Relaxed structures: amorphous Ta50Pb31Hf19 oxide

A learned potential made each cell by melting and quenching, and DFT then relaxed it at 0 K.

A cell of the glass, with its volume free (Hf6O68Pb11Ta18), relaxed in r2SCAN+rVV10:
103
Lattice="11.7829 0 0 0 11.7829 0 0 0 11.7829" pbc="T T T"
Hf 4.239 3.467 0.078
O 7.706 0.309 0.21
O 6.009 4.581 0.159
O 3.612 6.625 0.402
Pb 9.857 11.031 0.53
O 11.417 3.686 0.76
O 1.084 5.926 0.871
Pb 0.471 8.551 0.927
O 2.636 9.254 0.918
Pb 3.655 11.735 0.88
O 5.399 2.065 0.983
O 5.554 8.728 0.996
Ta 7.873 4.745 1.147
O 10.194 1.507 1.24
Ta 6.987 1.173 1.65
O 7.847 2.958 1.811
O 3.577 4.212 1.839
O 9.27 5.738 1.752
O 8.201 9.704 1.85
Ta 2.649 5.998 2.019
O 5.683 11.52 2.196
Ta 11.516 2.621 2.417
O 11.61 10.199 2.423
O 6.782 5.248 2.597
O 1.555 2.664 2.684
Hf 6.446 9.49 2.681
O 4.225 6.785 2.922
O 1.878 7.583 2.921
Pb 9.263 7.792 2.951
O 7.963 0.802 3.268
O 3.894 1.632 3.44
O 4.303 9.664 3.438
O 10.808 3.858 3.539
O 7.006 7.762 3.563
O 11.362 1.092 3.695
Ta 3.21 3.341 3.749
O 2.052 5.055 3.651
Ta 0.42 11.217 3.857
Hf 5.802 6.191 4.114
Ta 3.36 8.21 4.099
O 2.265 11.208 4.107
O 4.793 4.275 4.295
Hf 4.686 11.709 4.255
Pb 7.136 3.272 4.44
O 6.498 10.543 4.476
Pb 11.705 5.517 4.719
O 5.99 1.277 5.076
Hf 7.745 0.175 5.233
O 9.484 7.235 5.289
O 4.613 7.424 5.295
O 2.461 3.078 5.521
O 2.241 8.617 5.543
O 0.045 10.516 5.507
O 6.908 5.597 5.688
O 8.874 1.85 6.007
O 4.05 11.102 6.013
O 9.314 4.663 6.085
O 8.874 10.439 6.098
O 11.766 3.796 6.273
Hf 2.071 10.445 6.352
Ta 8.421 6.438 6.506
O 1.716 0.641 6.62
Ta 1.295 2.391 6.881
Ta 9.967 3.087 6.89
O 7.361 7.984 7.049
O 6.949 11.649 7.134
O 11.312 1.786 7.527
Ta 7.661 9.841 7.495
Pb 4.51 8.216 7.948
Pb 10.571 11.239 7.942
Pb 4.837 0.112 8.018
O 0.73 9.841 7.981
O 3.208 10.09 8.067
Pb 2.988 5.076 8.337
O 9.309 6.316 8.258
O 2.152 2.86 8.496
O 5.934 9.816 8.514
O 9.381 3.579 8.613
O 7.041 5.174 8.931
O 8.76 9.932 8.937
Ta 1.748 10.037 9.54
O 1.889 0.178 9.589
Ta 9.015 5.146 9.721
O 1.452 5.721 9.692
O 4.451 4.602 10.02
O 2.81 8.47 10.047
O 0.03 3.151 10.097
O 10.059 0.83 10.258
O 5.41 7.498 10.256
Ta 1.729 1.93 10.413
Ta 6.006 5.72 10.364
O 10.632 5.636 10.569
O 0.422 9.89 10.825
Pb 6.786 9.893 10.918
O 3.563 1.725 10.97
O 4.522 10.364 11.022
Ta 0.575 4.903 11.106
O 8.931 3.609 11.199
O 7.866 5.989 11.175
Ta 10.403 2.303 11.264
O 2.189 3.715 11.325
Ta 3.96 8.47 11.667
O 0.662 1.307 11.762

A cell of the glass, with its volume free (Hf7O64Pb10Ta16), relaxed in r2SCAN+rVV10:
97
Lattice="11.3307 0 0 0 11.3307 0 0 0 11.3307" pbc="T T T"
O 0.429 2.158 0.016
O 5.368 10.658 0.01
O 2.436 6.607 0.136
O 6.872 1.304 0.293
Pb 10.166 3.741 0.283
O 2.896 9.579 0.33
O 4.295 1.863 0.392
Ta 2.317 1.989 0.452
Ta 4.772 8.948 0.79
Pb 8.646 8.335 0.924
O 0.576 5.26 1.07
O 11.227 7.831 1.128
Ta 2.588 5.099 1.279
Ta 5.387 0.811 1.566
O 4.498 5.257 1.576
O 6.437 8.907 1.764
Pb 9.083 0.677 1.909
O 2.276 0.8 1.974
O 2.153 3.281 2.186
O 4.014 8.033 2.292
O 4.526 10.518 2.28
O 9.488 9.896 2.549
O 6.888 0.172 2.745
Pb 2.231 9.911 2.655
Pb 10.78 6.336 2.956
O 4.711 1.817 3.073
O 2.573 5.905 3.176
Hf 4.8 6.404 3.223
O 8.699 7.521 3.337
O 6.59 5.393 3.557
Ta 6.104 9.752 3.638
Hf 2.802 2.136 3.672
O 9.656 1.782 3.914
O 6.142 7.822 4.079
O 11.222 8.321 4.314
Ta 9.471 9.324 4.378
O 1.387 1.057 4.602
Pb 7.582 2.668 4.641
Ta 7.663 6.485 4.644
O 7.636 9.913 4.755
O 4.727 10.136 4.772
O 2.739 3.626 4.997
O 8.881 4.974 4.969
O 0.211 5.65 5.182
Hf 2.297 5.659 5.174
O 4.29 6.195 5.157
O 10.319 10.755 5.237
Hf 10.929 1.392 5.472
O 9.22 7.841 5.763
O 1.822 7.484 5.965
Ta 11.258 7.524 6.186
O 0.494 3.22 6.263
O 6.732 6.3 6.3
O 9.366 2.539 6.438
Hf 10.264 4.487 6.392
Pb 1.649 10.373 6.414
O 5.497 3.878 6.491
O 3.771 1.585 6.7
O 7.003 1.723 6.762
Ta 5.039 5.599 6.937
O 3.023 5.166 7.097
Pb 5.016 10.172 7.148
Hf 2.517 3.174 7.18
O 0.066 8.995 7.316
O 0.214 0.652 7.374
O 10.612 6.212 7.49
O 4.974 7.851 7.557
Ta 5.315 2.137 7.722
O 8.946 4.427 8.035
Ta 8.387 2.414 8.17
O 2.889 10.09 8.421
O 1.442 2.818 8.737
O 4.12 3.287 8.654
O 7.929 7.279 8.671
O 5.532 5.741 8.818
Pb 9.648 9.57 8.766
O 8.177 0.612 8.885
O 5.482 0.701 8.935
O 6.807 3.056 8.938
Ta 6.114 7.656 9.023
O 6.475 9.553 9.137
Hf 0.315 1.377 9.331
Ta 9.271 5.97 9.27
O 9.896 2.386 9.414
O 1.368 8.181 9.848
O 0.14 10.632 9.852
O 10.156 7.617 10.014
Ta 1.944 9.961 10
O 10.981 5.289 10.078
Ta 6.935 11.262 10.2
O 2.203 0.652 10.366
Pb 5.308 4.039 10.594
O 8.304 5.323 10.654
O 5.318 7.717 10.788
Ta 0.517 6.859 11.006
O 8.317 10.295 11.035
O 2.769 3.828 11.174

A cell of the glass, with its volume free (Hf6O68Pb11Ta18), relaxed in r2SCAN+rVV10:
103
Lattice="11.6711 0 0 0 11.6711 0 0 0 11.6711" pbc="T T T"
O 10.207 9.794 0.023
Pb 7.518 3.739 0.2
O 0.494 8.02 0.171
O 5.834 2.252 0.405
Ta 9.292 11.445 0.43
O 7.579 10.8 0.771
O 11.341 0.537 0.896
O 9.07 1.833 0.879
Ta 4.204 3.172 0.979
O 0.289 3.43 1.004
O 5.389 4.747 1.04
O 2.836 6.734 0.995
O 8.206 8.112 1.136
O 5.032 10.463 1.111
Hf 10.279 7.972 1.216
O 1.627 10.725 1.261
Hf 1.17 5.387 1.373
Hf 1.931 8.633 1.447
Ta 6.639 9.088 1.422
O 10.864 6.019 1.478
Ta 10.527 2.638 1.838
O 2.983 4.395 2.019
O 5.408 7.755 1.964
Hf 4.436 6.071 2.249
Pb 5.809 0.564 2.339
O 3.889 1.871 2.265
O 11.583 9.297 2.36
O 9.631 11.004 2.417
O 9.662 4.083 2.621
Ta 11.65 11.182 2.581
O 1.078 7.117 2.728
O 9.77 7.482 3.213
O 11.082 1.584 3.304
O 0.59 4.667 3.306
O 6.769 9.731 3.311
O 2.57 9.186 3.404
O 1.571 0.138 3.519
Ta 10.753 5.837 3.603
O 3.288 6.705 3.845
Pb 2.076 2.962 3.923
O 5.476 5.467 3.921
O 4.347 11.175 4.081
Pb 7.853 4.093 4.31
Pb 9.142 9.476 4.32
O 8.555 1.831 4.403
O 10.958 11.033 4.493
Ta 1.713 7.698 4.572
Ta 2.576 10.8 4.761
O 9.768 5.08 5.036
O 0.1 6.782 5.043
Hf 5.475 9.593 4.959
Ta 10.052 0.981 5.092
O 3.448 4.382 5.218
Ta 4.447 6.147 5.407
O 5.557 7.694 5.468
O 1.311 9.374 5.501
Pb 6.262 1.436 5.847
O 11.141 2.098 6.092
O 3.784 9.835 6.058
O 2.028 0.436 6.169
O 2.737 7.141 6.157
O 1.621 3.322 6.381
O 6.478 10.32 6.431
O 9.197 11.553 6.387
O 7.344 3.358 6.528
O 4.6 2.438 7.01
Ta 3.4 3.817 7.097
O 4.68 5.34 7.135
Pb 11.282 5.114 7.152
Ta 1.027 1.629 7.312
Pb 2.429 9.063 7.668
O 6.588 0.796 7.946
O 11.621 0.347 8.157
O 9.262 1.854 8.237
Ta 8.24 3.353 8.179
O 9.295 4.856 8.206
Ta 6.287 10.634 8.365
Hf 9.712 11.451 8.383
O 2.481 2.122 8.499
O 0.18 3.248 8.638
O 10.441 9.516 8.63
O 2.638 4.603 8.744
O 7.907 9.904 8.837
O 4.732 9.561 8.905
O 0.796 7.509 9.126
Pb 5.098 1.901 9.585
O 7.075 3.428 9.67
Ta 1.538 3.407 9.925
Pb 7.815 7.754 9.873
Ta 11.306 8.653 10.04
Pb 2.768 6.653 10.127
O 5.832 11.432 10.14
O 0.79 10.307 10.178
O 9.301 0.201 10.285
O 1.015 1.704 10.681
O 9.885 7.501 10.712
O 3.259 11.641 10.817
Ta 4.576 10.091 10.936
O 1.308 5.055 10.963
O 3.247 3.078 11.068
O 6.08 8.782 11.173
Ta 1.427 11.639 11.259
O 3.098 8.99 11.376

A cell of the glass, with its volume free (Hf7O64Pb10Ta16), relaxed in r2SCAN+rVV10:
97
Lattice="11.2765 0 0 0 11.2765 0 0 0 11.2765" pbc="T T T"
O 5.457 0.785 0.029
Pb 9.346 2.113 0.023
O 5.332 5.939 0.056
Hf 7.607 6.168 0.131
O 9.393 4.967 0.206
O 4.794 3.179 0.324
O 0.358 2.06 0.792
O 10.892 9.372 0.871
O 1.342 7.401 1.292
O 4.211 7.955 1.347
O 2.986 1.091 1.38
O 7.077 4.493 1.36
Ta 5.222 4.723 1.473
Ta 4.933 1.564 1.692
O 8.228 7.033 1.887
O 3.323 5.442 1.979
O 6.801 1.761 2.182
Pb 10.57 5.596 2.248
O 9.613 1.017 2.259
Ta 2.769 7.363 2.401
O 8.373 9.649 2.354
O 0.804 0.124 2.619
Hf 10.254 10.374 2.604
O 4.487 3.209 2.72
O 0.973 4.024 2.694
Hf 0.112 2.195 2.924
O 9.661 3.498 2.883
O 2.624 9.257 3.017
O 4.593 0.231 3.056
O 5.613 5.908 3.056
Ta 2.654 11.167 3.096
Ta 8.031 2.621 3.34
Ta 8.474 8.03 3.535
Hf 2.777 4.098 3.563
O 10.286 8.207 3.581
O 2.266 1.995 3.75
O 2.215 6.388 4.082
O 7.084 3.919 4.277
O 10.343 10.641 4.594
O 8.37 1.513 4.735
O 7.879 6.507 4.683
Ta 6.134 5.611 4.793
O 11.21 2.072 4.911
O 7.921 9.31 4.901
O 4.369 4.533 4.989
Pb 5.637 9.966 5.002
O 2.422 11.035 4.978
O 5.386 7.345 5.31
O 1.932 4.144 5.489
Hf 1.651 1.473 5.747
Pb 0.557 9.408 5.814
Hf 8.767 11.101 5.856
Ta 1.793 6.118 6.034
O 0.125 6.736 6.255
O 6.87 11.15 6.453
Pb 9.832 3.41 6.564
O 3.016 7.397 6.616
O 3.191 2.088 6.807
Hf 3.728 3.946 6.838
O 7.669 3.659 7.042
O 5.594 5.389 6.977
O 0.791 0.162 7.052
Ta 5.036 7.544 7.241
O 4.699 9.418 7.178
O 9.557 1.167 7.292
O 9.675 9.872 7.299
O 2.355 5.115 7.717
Pb 9.019 7.437 7.658
O 6.811 7.979 7.679
Ta 6.623 4.265 8.386
O 9.938 5.048 8.354
Pb 3.219 10.517 8.545
Ta 10.58 11.266 8.498
O 5.027 0.713 8.562
O 4.702 3.664 8.642
Pb 6.729 10.398 8.567
O 4.545 7.009 9.033
O 0.157 9.616 9.29
O 7.377 5.557 9.423
O 0.528 1.148 9.499
O 6.822 2.754 9.613
O 9.348 0.241 9.909
Ta 5.029 2.028 9.862
O 0.538 7.02 9.942
Pb 2.498 5.434 10.033
Ta 10.481 5.606 10.011
O 4.874 9.674 9.98
O 3.059 1.988 10.058
O 9.188 7.238 10.305
O 0.547 4.379 10.422
O 2.726 8.258 10.463
Ta 4.743 7.987 10.719
Ta 0.921 8.777 10.82
Ta 1.655 1.176 11.028
O 6.653 8 11.028
O 1.79 10.586 11.111
Pb 8.542 9.373 11.213

A cell of the glass, with its volume free (Hf6O68Pb11Ta18), relaxed in r2SCAN+rVV10:
103
Lattice="11.3769 0 0 0 11.3769 0 0 0 11.3769" pbc="T T T"
Ta 8.217 8.022 0.161
Pb 1.199 2.598 0.344
O 0.255 9.294 0.281
O 4.231 9.219 0.379
Ta 7.649 2.304 0.583
Hf 10.057 5.207 0.561
O 5.887 3.226 0.814
Pb 10.076 11.039 0.839
O 6.55 7.981 1.005
O 8.216 6.1 1.109
O 2.886 3.943 1.179
O 5.676 5.618 1.325
Hf 4.463 7.377 1.432
O 8.954 9.163 1.378
Pb 2.104 9.917 1.394
O 8.928 3.51 1.492
O 2.368 7.708 1.629
O 7.789 0.864 1.72
O 0.109 4.136 1.657
Hf 1.679 5.704 1.872
O 10.845 6.584 1.938
O 11.067 1.634 2.226
Hf 4.674 4.076 2.463
O 3.596 5.841 2.576
O 0.249 10.612 2.723
Ta 7.013 6.454 2.766
Pb 6.095 11.132 2.79
O 5.162 2.046 3.108
Ta 10.075 3.079 3.176
O 5.599 7.591 3.191
O 2.56 1.042 3.306
O 6.365 4.9 3.581
Ta 0.762 0.776 3.66
O 1.005 5.825 3.781
Ta 10.57 6.71 3.828
O 8.556 7.051 3.757
O 8.705 2.137 3.855
O 9.848 4.748 3.98
O 3.405 3.627 4.107
O 11.234 8.391 4.173
Ta 3.931 1.833 4.622
O 0.023 2.361 4.611
Pb 9.667 10.169 4.713
O 4.705 0.022 4.796
Pb 2.173 8.917 4.896
O 7.111 10.909 4.992
O 3.346 6.854 5.344
O 0.563 11.304 5.362
Pb 2.032 4.915 5.541
Pb 7.674 1.725 5.791
O 5.367 8.549 5.753
O 10.516 6.384 5.853
O 5.078 2.576 6.046
O 2.688 1.441 6.122
Pb 8.474 5.371 6.194
Ta 5.669 10.334 6.174
O 9.752 0.924 6.264
O 10.063 9.222 6.585
Ta 0.062 1.443 6.746
Ta 4.622 6.996 6.675
O 1.327 8.114 6.687
O 3.586 10.241 6.69
O 0.562 3.309 6.925
O 4.462 5.055 7.139
Ta 10.976 7.776 7.222
O 6.5 6.813 7.29
O 7.262 9.626 7.398
O 5.531 0.114 7.739
Ta 3.067 0.314 7.75
Ta 5.102 3.379 7.783
O 9.385 4.114 7.847
O 9.041 7.137 7.904
O 1.206 0.371 7.964
O 6.928 3.287 7.984
O 3.862 7.709 8.167
O 0.335 5.918 8.35
O 8.091 1.02 8.401
Ta 7.492 7.967 8.425
O 3.903 1.995 8.48
O 10.566 2.048 8.539
Ta 11.355 4.089 8.622
O 11.1 8.534 9.008
Ta 8.709 2.72 9.05
Hf 6.925 10.99 9.164
O 5.753 9.142 9.33
O 3.373 10.633 9.44
Pb 2.754 5.653 9.546
O 1.489 3.578 9.617
O 4.91 4.089 9.699
Ta 3.975 8.868 9.918
O 7.2 6.773 9.979
O 8.143 9.301 9.992
O 2.188 8.066 10.088
O 10.244 4.046 10.267
O 7.626 3.81 10.393
O 6.373 0.922 10.63
Ta 0.337 7.807 10.584
O 8.982 1.707 10.751
Hf 6.167 5.234 10.801
O 4.521 6.776 10.777
Pb 4.357 1.931 10.876
O 9.873 7.041 10.877
O 0.891 5.986 11.264

A cell of the glass, with its volume free (Hf7O64Pb10Ta16), relaxed in r2SCAN+rVV10:
97
Lattice="11.3576 0 0 0 11.3576 0 0 0 11.3576" pbc="T T T"
O 10.265 0.443 0.042
O 8.373 2.829 0.035
Ta 10.36 2.517 0.082
O 3.092 3.897 0.242
Ta 6.841 6.505 0.314
O 5.919 1.654 0.431
O 3.505 9.033 0.53
O 0.741 2.591 0.871
O 2.925 0.415 0.975
Pb 10.8 6.922 1.123
Pb 5.882 9.697 1.331
Ta 7.51 1.712 1.368
Ta 2.02 10.276 1.429
O 7.89 11.216 1.466
O 7.261 7.933 1.627
Ta 3.269 7.319 1.745
Ta 1.821 3.941 1.774
Hf 10.007 11.11 1.907
O 9.662 1.864 1.96
O 6.638 5.534 1.966
O 1.628 8.213 2.119
O 10.051 9.062 2.075
O 0.32 4.963 2.256
O 2.89 5.593 2.337
O 0.623 11.147 2.518
O 4.878 7.664 2.624
O 6.987 2.308 3.048
O 3.292 10.205 3.114
O 2.303 2.882 3.17
Pb 5.23 3.705 3.29
Hf 6.701 6.907 3.528
O 8.838 6.889 3.464
Ta 9.175 8.794 3.769
O 9.219 10.808 3.775
Pb 0.565 1.635 4.021
Pb 9.994 4.665 4.086
O 7.302 8.889 4.168
Pb 7.107 0.014 4.563
O 6.84 4.993 4.673
Pb 0.838 7.209 4.757
Ta 3.19 10.185 4.971
O 2.002 0.351 5.183
O 4.571 2.575 5.174
O 5.404 7.151 5.238
O 2.639 8.47 5.223
O 10.212 8.557 5.298
O 0.563 4.854 5.407
O 4.935 10.414 5.754
O 8.994 3.292 5.996
O 8.897 6.043 6.043
Ta 7.692 4.652 6.387
O 8.361 10.841 6.364
O 3.793 5.112 6.677
O 11.301 1.464 6.888
Ta 4.37 3.056 6.908
O 2.326 2.955 7.016
Ta 4.907 6.729 6.966
Pb 8.554 8.054 6.96
O 6.233 3.455 7.101
O 1.31 6.94 7.121
Hf 1.856 0.969 7.236
Hf 1.523 4.855 7.154
O 2.74 10.406 7.156
O 6.554 6.081 7.431
O 4.136 1.178 7.571
Hf 10.06 2.769 7.714
O 4.82 8.568 7.814
Ta 4.551 10.533 7.752
O 11.141 4.425 8.112
Ta 8.12 11.312 8.11
O 8.343 1.769 8.223
O 10.103 7.194 8.237
O 8.563 4.434 8.387
O 0.211 9.628 8.409
O 6.311 11.055 8.45
Ta 0.597 7.848 8.654
O 4.345 3.571 8.997
O 4.306 6.558 8.967
O 2.111 5.128 9.143
O 1.617 0.687 9.167
O 9.342 10.533 9.231
Hf 9.914 5.554 9.469
O 2.271 8.228 9.477
O 10.646 1.975 9.58
Pb 6.79 3.314 9.621
O 4.154 10.226 9.632
Hf 11.308 11.13 9.798
Ta 4.057 8.282 9.982
Ta 3.69 4.973 10.089
O 0.079 6.869 10.251
Pb 3.774 1.385 10.572
O 5.717 5.217 10.765
O 8.469 6.267 10.79
O 5.848 8.01 10.821
O 10.48 4.357 10.969
O 3.487 6.659 11.303
O 0.847 10.077 11.297
